Relaxed point defects in Ag2CdGeSe4 (I-4)

Each is one defect in a periodic cell, named by the atoms that it adds and removes. Nearby atoms may have rearranged, and its site needn't be the most stable one. Unless it was free, the lattice is the bulk crystal's, which may come from another functional.

One Se vacancy (Ag16Cd8Ge8Se31), relaxed in r2SCAN+rVV10:
63
Lattice="-12.0587 0 0 0 -12.0587 0 18.088 18.088 11.4514" pbc="T T T"
Ge -2.985 -9.06 0.043
Ag -6.144 -6.156 0.001
Ge -9.117 -2.996 0.046
Ge -3.035 -3.04 0.017
Ag -0.225 -0.158 0.005
Ag -0.168 -6.145 0.058
Ge -9.372 -9.159 0.31
Se -4.416 -4.494 1.303
Se 1.573 -4.442 1.322
Se -4.461 1.614 1.28
Se -7.798 -7.688 1.401
Se -7.78 -1.573 1.416
Se -1.483 -7.94 1.521
Se -1.701 -1.727 1.5
Ag 0.761 2.152 1.97
Cd -2.883 -6.057 2.831
Ag -5.965 -2.963 2.763
Cd 2.819 0.206 2.77
Ag -5.98 3.118 2.795
Ag 0.104 -3.04 2.934
Cd -3.002 0.146 2.898
Cd 2.992 -5.992 2.976
Se -1.001 1.483 4.05
Se 1.179 4.614 4.214
Se -4.647 -1.328 4.35
Se 4.618 1.477 4.292
Se -1.397 -4.584 4.438
Se 4.701 -4.565 4.379
Se 1.475 -1.389 4.405
Se -4.592 4.653 4.374
Ag -2.843 2.869 5.5
Ag 2.888 3.117 5.564
Ge 0.063 0.031 5.674
Ge 5.972 0.046 5.66
Ge -0.026 6.005 5.717
Ge 6.056 6.044 5.703
Ag 2.969 8.922 5.826
Ag 8.971 9.078 5.772
Se 7.448 1.427 6.961
Se 4.606 4.65 6.986
Se 10.612 4.601 7.025
Se 4.615 10.713 7.035
Se 10.637 10.788 7.028
Se 1.418 1.417 7.056
Se 7.433 7.377 7.119
Se 1.283 7.391 7.176
Cd 6.056 3.068 8.542
Cd 12.049 3.036 8.603
Ag 9.165 6.049 8.638
Ag 3.094 6.071 8.583
Cd 6.086 9.139 8.566
Ag 3.03 12.101 8.605
Ag 8.972 12.11 8.628
Cd 11.894 9.093 8.696
Se 13.724 4.431 10.112
Se 4.476 7.675 10.135
Se 13.74 10.429 10.121
Se 4.435 13.705 10.123
Se 7.636 4.491 10.153
Se 7.649 10.462 10.194
Se 10.389 13.722 10.153
Se 10.267 7.717 10.296
Ag 11.958 5.961 11.402
